Relaxed surfaces of NaCu5Ga4Cd2 (P4/mbm)

Miller indices refer to the conventional cell with roughly a = 8.4 Å, c = 5.2 Å. A slab's termination, or an adsorbate's site, needn't be the most stable one. Unless it was free, the lattice is the bulk crystal's, which may come from another functional.

A (001) slab (12 Cd, 30 Cu, 24 Ga and 6 Na atoms), relaxed in r2SCAN:
72
Lattice="8.5795 0 0 0 8.5795 0 0 0 30.0777" pbc="T T F"
Na 4.29 4.29 7.513
Cd 0.989 3.27 7.788
Cd 7.591 5.31 7.788
Ga 2.802 1.467 8.538
Ga 6.926 2.617 8.55
Ga 1.653 5.962 8.55
Ga 5.778 7.112 8.538
Cu 4.29 0 9.846
Cu 6.769 0.489 9.904
Cu 4.787 2.475 9.915
Cu 3.792 6.104 9.915
Cu 1.81 8.091 9.904
Cu 0.444 1.681 9.966
Cu 2.579 3.839 10.024
Cu 6 4.741 10.024
Cu 8.135 6.899 9.966
Cu 0 4.29 10.22
Ga 2.706 1.576 11.132
Ga 5.874 7.003 11.132
Ga 7.016 2.704 11.169
Ga 1.563 5.875 11.169
Na 0 0 12.495
Cd 5.322 1.039 12.485
Na 4.29 4.29 12.502
Cd 3.258 7.541 12.485
Cd 1.041 3.251 12.564
Cd 7.539 5.329 12.564
Ga 2.736 1.548 13.738
Ga 5.843 7.032 13.738
Ga 7.019 2.723 13.787
Ga 1.561 5.856 13.787
Cu 4.29 0 15.02
Cu 6.813 0.492 15.049
Cu 0.491 1.764 15.035
Cu 4.781 2.525 15.043
Cu 2.523 3.798 15.029
Cu 6.056 4.781 15.029
Cu 3.798 6.054 15.043
Cu 8.088 6.815 15.035
Cu 1.767 8.088 15.049
Cu 0 4.29 15.058
Ga 2.729 1.567 16.291
Ga 7.026 2.742 16.34
Ga 1.554 5.838 16.34
Ga 5.851 7.013 16.291
Cd 5.331 1.039 17.514
Cd 3.249 7.54 17.514
Na 0 0 17.575
Cd 1.032 3.251 17.593
Na 4.29 4.29 17.583
Cd 7.548 5.329 17.593
Ga 2.726 1.585 18.909
Ga 6.996 2.714 18.946
Ga 1.584 5.866 18.946
Ga 5.853 6.994 18.909
Cu 4.29 0 19.858
Cu 6.869 0.451 20.054
Cu 4.734 2.609 20.112
Cu 3.845 5.971 20.112
Cu 1.71 8.129 20.054
Cu 0.498 1.815 20.163
Cu 2.479 3.801 20.173
Cu 0 4.29 20.232
Cu 6.1 4.779 20.173
Cu 8.082 6.765 20.163
Ga 2.637 1.673 21.528
Ga 7.092 2.823 21.54
Ga 1.488 5.757 21.54
Ga 5.943 6.907 21.528
Cd 5.278 1.02 22.289
Cd 3.301 7.56 22.289
Na 0 0 22.565

A (001) slab (12 Cd, 30 Cu, 24 Ga and 6 Na atoms), relaxed in r2SCAN with the first 24 atoms held:
72
Lattice="8.5795 0 0 0 8.5795 0 0 0 28.7972" pbc="T T F"
Ga 2.738 1.552 12.496
Ga 7.028 2.738 12.496
Ga 1.552 5.841 12.496
Ga 5.841 7.028 12.496
Cu 4.29 0 13.758
Cu 6.82 0.495 13.758
Cu 0.495 1.76 13.758
Cu 4.785 2.53 13.758
Cu 2.53 3.795 13.758
Cu 0 4.29 13.758
Cu 6.05 4.785 13.758
Cu 3.795 6.05 13.758
Cu 8.085 6.82 13.758
Cu 1.76 8.085 13.758
Ga 2.738 1.552 15.021
Ga 7.028 2.738 15.021
Ga 1.552 5.841 15.021
Ga 5.841 7.028 15.021
Na 0 0 16.301
Cd 5.336 1.046 16.301
Cd 1.046 3.243 16.301
Na 4.29 4.29 16.301
Cd 7.533 5.336 16.301
Cd 3.243 7.533 16.301
Ga 2.688 1.602 7.364
Ga 6.978 2.688 7.364
Ga 1.602 5.891 7.364
Ga 5.891 6.978 7.364
Cu 4.29 0 8.571
Cu 6.793 0.497 8.639
Cu 0.497 1.787 8.639
Cu 4.787 2.503 8.639
Cu 2.503 3.792 8.639
Cu 0 4.29 8.571
Cu 6.077 4.787 8.639
Cu 3.792 6.077 8.639
Cu 8.082 6.793 8.639
Cu 1.787 8.082 8.639
Ga 2.75 1.54 9.923
Ga 7.039 2.75 9.923
Ga 1.54 5.83 9.923
Ga 5.83 7.039 9.923
Na 0 0 11.177
Cd 5.333 1.043 11.24
Cd 1.043 3.246 11.24
Na 4.29 4.29 11.177
Cd 7.536 5.333 11.24
Cd 3.246 7.536 11.24
Ga 2.709 1.581 17.652
Ga 6.998 2.709 17.652
Ga 1.581 5.871 17.652
Ga 5.871 6.998 17.652
Cu 4.29 0 18.666
Cu 0 4.29 18.666
Cu 6.834 0.468 18.836
Cu 0.468 1.746 18.836
Cu 4.758 2.544 18.836
Cu 2.544 3.822 18.836
Cu 6.036 4.758 18.836
Cu 3.822 6.036 18.836
Cu 8.112 6.834 18.836
Cu 1.746 8.112 18.836
Ga 2.728 1.562 20.266
Ga 7.017 2.728 20.266
Ga 1.562 5.852 20.266
Ga 5.852 7.017 20.266
Cd 5.28 0.99 21.171
Cd 0.99 3.3 21.171
Cd 7.59 5.28 21.171
Cd 3.3 7.59 21.171
Na 0 0 21.334
Na 4.29 4.29 21.334

A (101) slab (12 Cd, 30 Cu, 24 Ga and 6 Na atoms), relaxed in r2SCAN:
72
Lattice="8.5795 0 0 0 9.9737 0 0 0 27.5522" pbc="T T F"
Ga 5.774 2.015 7.817
Ga 7.336 6.775 7.826
Cu 0.372 4.914 7.875
Cd 7.519 9.922 7.872
Na 4.313 8.974 8.124
Cu 6.676 4.388 8.236
Ga 1.616 0.871 8.44
Ga 2.611 5.716 8.37
Cu 4.274 3.942 8.458
Cu 1.952 3.306 8.694
Cd 1.102 8.096 8.679
Cu 8.171 2.476 9.056
Cu 3.797 1.671 9.529
Cd 5.249 6.194 9.731
Ga 7.06 8.145 10.137
Cu 6.029 0.61 10.232
Ga 5.859 3.095 10.19
Cu 8.533 0.294 10.527
Na 8.556 5.201 10.624
Ga 2.702 7.126 10.677
Cu 2.492 9.695 10.687
Ga 1.588 2.09 10.799
Cd 3.249 4.333 11.055
Cu 4.779 8.621 11.31
Cu 0.5 8.042 11.748
Cd 7.536 2.4 12.234
Ga 5.842 4.517 12.341
Ga 6.996 9.488 12.34
Cu 6.819 6.928 12.442
Cu 4.298 6.49 12.626
Na 4.276 1.479 12.669
Cu 1.762 6.064 12.933
Ga 2.737 8.463 12.895
Ga 1.542 3.478 12.987
Cd 1.02 0.577 13.255
Cu 8.073 4.947 13.61
Cu 3.783 4.33 13.942
Cd 5.31 8.7 14.298
Cu 6.052 3.213 14.619
Ga 5.832 5.799 14.565
Ga 7.026 0.814 14.657
Cu 0.009 2.787 14.926
Na 8.566 7.798 14.883
Cu 2.529 2.349 15.111
Ga 1.552 4.76 15.211
Ga 2.707 9.762 15.212
Cd 3.246 6.877 15.318
Cu 4.79 1.235 15.804
Cu 0.49 0.656 16.242
Cd 7.539 4.945 16.497
Ga 5.878 7.187 16.753
Ga 6.991 2.151 16.875
Na 4.266 4.076 16.928
Cu 6.781 9.556 16.865
Cu 4.243 8.983 17.025
Cu 1.739 8.667 17.32
Ga 2.77 1.132 17.415
Ga 1.569 6.182 17.362
Cd 0.959 3.083 17.821
Cu 8.087 7.607 18.024
Cu 3.882 6.801 18.496
Cd 5.392 1.181 18.874
Cu 6.242 5.971 18.858
Cu 8.564 5.335 19.095
Ga 5.906 8.406 19.112
Ga 6.9 3.561 19.182
Cu 2.387 4.889 19.317
Na 0.023 0.303 19.428
Ga 3.046 2.503 19.726
Cu 4.662 4.363 19.677
Ga 1.484 7.262 19.735
Cd 3.23 9.329 19.68

A (102) slab (20 Cd, 50 Cu, 40 Ga and 10 Na atoms), relaxed in r2SCAN with the first 48 atoms held:
120
Lattice="8.5795 0 0 0 17.8969 0 0 0 28.0774" pbc="T T F"
Cd 3.243 0.442 11.662
Ga 7.028 4.434 11.814
Ga 7.028 13.378 11.797
Cu 8.085 8.707 11.865
Cu 3.795 7.968 12.083
Ga 2.738 12.24 12.134
Ga 2.738 3.297 12.151
Cd 7.533 16.233 12.286
Cu 6.05 6.755 12.443
Cu 0 6.281 12.584
Na 4.29 15.229 12.584
Cu 2.53 5.806 12.724
Cd 1.046 14.226 12.881
Ga 5.841 0.322 13.033
Ga 5.841 9.265 13.016
Cu 4.785 4.594 13.084
Cu 0.495 3.855 13.303
Ga 1.552 8.127 13.353
Ga 1.552 17.081 13.37
Cd 5.336 12.12 13.505
Cu 6.82 2.642 13.662
Cu 4.29 2.168 13.803
Na 0 11.116 13.803
Cu 1.76 1.693 13.943
Cd 3.243 10.113 14.1
Ga 7.028 5.152 14.235
Cu 8.085 0.481 14.303
Ga 7.028 14.106 14.252
Cu 3.795 17.639 14.522
Ga 2.738 4.014 14.572
Ga 2.738 12.968 14.589
Cd 7.533 8.007 14.724
Cu 6.05 16.427 14.881
Na 4.29 7.003 15.022
Cu 0 15.952 15.022
Cu 2.53 15.477 15.162
Cd 1.046 6 15.319
Ga 5.841 1.039 15.454
Ga 5.841 9.993 15.471
Cu 4.785 14.265 15.522
Cu 0.495 13.526 15.741
Ga 1.552 8.855 15.808
Ga 1.552 17.798 15.791
Cd 5.336 3.894 15.943
Cu 6.82 12.314 16.1
Na 0 2.891 16.241
Cu 4.29 11.839 16.241
Cu 1.76 11.364 16.381
Cd 7.559 15.155 7.721
Na 4.299 13.948 7.765
Ga 5.757 17.075 7.979
Cd 0.975 13.12 8.221
Ga 1.669 15.816 8.294
Cu 0.401 2.093 8.892
Cd 5.291 10.735 8.877
Cu 6.724 1.337 9.012
Na 8.574 9.76 8.975
Cu 4.301 0.842 9.087
Cu 1.938 0.215 9.172
Ga 7.2 3.78 9.153
Ga 7.003 12.732 9.219
Cd 3.268 8.834 9.434
Cu 8.198 17.217 9.417
Ga 2.697 2.586 9.476
Ga 2.708 11.565 9.572
Cu 3.798 16.282 9.598
Cd 7.499 6.487 9.869
Na 4.29 5.605 10.038
Cu 5.977 15.011 10.067
Cu 2.546 14.078 10.322
Cu 8.525 14.652 10.305
Cd 1.077 4.587 10.424
Ga 5.865 8.52 10.488
Ga 5.865 17.465 10.557
Cu 4.773 12.845 10.673
Ga 1.529 7.372 10.796
Cu 0.488 12.138 10.876
Ga 1.575 16.323 10.886
Cd 5.271 2.586 10.992
Cu 6.842 10.886 11.253
Na 8.557 1.456 11.531
Cu 1.728 9.956 11.527
Cu 4.287 10.449 11.523
Cd 3.268 1.89 16.478
Ga 7.031 5.915 16.698
Ga 7.023 14.794 16.749
Cu 8.072 10.109 16.799
Ga 2.742 4.717 17.048
Cu 3.806 9.412 16.997
Ga 2.747 13.732 17.046
Cd 7.52 17.576 17.069
Na 4.259 16.678 17.329
Cu 6.072 8.212 17.395
Cu 2.502 7.221 17.629
Cu 0.004 7.723 17.557
Ga 5.865 1.824 17.865
Cu 4.776 6.003 17.999
Ga 5.906 10.636 18.032
Cd 0.953 15.489 17.957
Ga 1.518 0.675 18.175
Cu 0.474 5.293 18.221
Ga 1.541 9.491 18.343
Cd 5.391 13.437 18.454
Cu 6.771 4.122 18.556
Cu 4.27 3.591 18.763
Na 0.004 12.401 18.803
Cu 1.794 3.12 18.858
Cd 3.226 11.529 18.895
Cu 8.093 1.959 19.24
Ga 6.967 6.555 19.198
Cu 3.837 1.131 19.432
Ga 6.934 15.609 19.36
Ga 2.671 5.474 19.509
Cu 6.182 0.109 19.611
Ga 2.968 14.381 19.69
Cu 8.549 17.399 19.689
Cu 2.426 16.897 19.794
Cu 4.669 16.125 20.011
Ga 5.892 2.494 20.372
Ga 1.594 1.319 20.659

A (111) slab (12 Cd, 30 Cu, 24 Ga and 6 Na atoms), relaxed in r2SCAN with the first 28 atoms held:
72
Lattice="9.9737 0 0 2.5934 9.6306 0 0 0 26.5124" pbc="T T F"
Na 1.097 0.84 11.307
Cu 6.084 0.84 11.307
Cu 2.393 5.656 11.307
Na 7.38 5.656 11.307
Ga 8.062 2.357 11.75
Cu 5.658 3.209 12.232
Cu 10.853 9.444 12.232
Ga 3.084 3.421 12.275
Cd 10.17 3.972 12.306
Ga 10.389 6.904 12.275
Cu 4.57 5.511 12.682
Cu 2.819 7.795 12.682
Ga 5.393 7.954 12.828
Cd 3.887 1.021 13.256
Cd 8.28 8.303 13.256
Ga 6.774 1.37 13.685
Cu 9.348 1.529 13.831
Cu 7.597 3.813 13.831
Ga 1.778 2.42 14.237
Cd 1.997 5.352 14.207
Ga 9.083 5.903 14.237
Cu 6.509 6.115 14.281
Cu 3.907 9.511 14.281
Ga 4.105 6.967 14.763
Na 4.787 3.668 15.205
Cu 9.774 3.668 15.205
Cu 6.084 8.484 15.205
Na 11.07 8.484 15.205
Na 9.931 7.558 7.426
Ga 10.631 4.35 7.826
Cu 4.854 7.556 7.762
Ga 5.898 5.499 8.285
Cd 2.858 5.846 8.251
Ga 3.128 9.095 8.275
Cu 1.016 1.837 8.595
Cu 8.288 5.264 8.59
Ga 5.394 0.328 8.686
Cu 2.881 0.086 8.817
Cu 7.134 7.585 8.807
Cd 6.404 2.925 9.134
Cd 8.184 0.643 9.233
Ga 9.287 3.276 9.663
Cu 1.993 3.612 9.955
Cu 10.264 5.798 9.974
Cu 3.932 1.902 10.321
Ga 4.442 4.422 10.297
Ga 11.725 7.935 10.287
Cd 4.534 7.301 10.406
Cu 9.142 8.118 10.368
Ga 6.751 8.999 10.838
Ga 5.427 0.348 15.646
Cu 8.198 7.411 16.13
Cu 2.998 1.169 16.169
Ga 0.454 1.378 16.224
Cd 7.593 2.007 16.211
Ga 7.754 4.883 16.238
Cu 1.92 3.507 16.606
Cu 10.187 5.771 16.583
Ga 2.786 5.957 16.671
Cd 5.737 6.433 17.303
Cu 4.995 1.854 17.586
Cd 4.028 8.833 17.582
Cu 9.339 9.153 17.594
Ga 6.824 9.07 17.804
Cu 3.969 4.149 17.998
Cu 11.325 7.592 18.004
Ga 8.921 0.417 18.224
Ga 6.406 3.753 18.227
Cd 9.423 3.294 18.283
Ga 1.542 5 18.764
Cu 3.49 6.509 18.851
Na 8.592 6.538 19.087
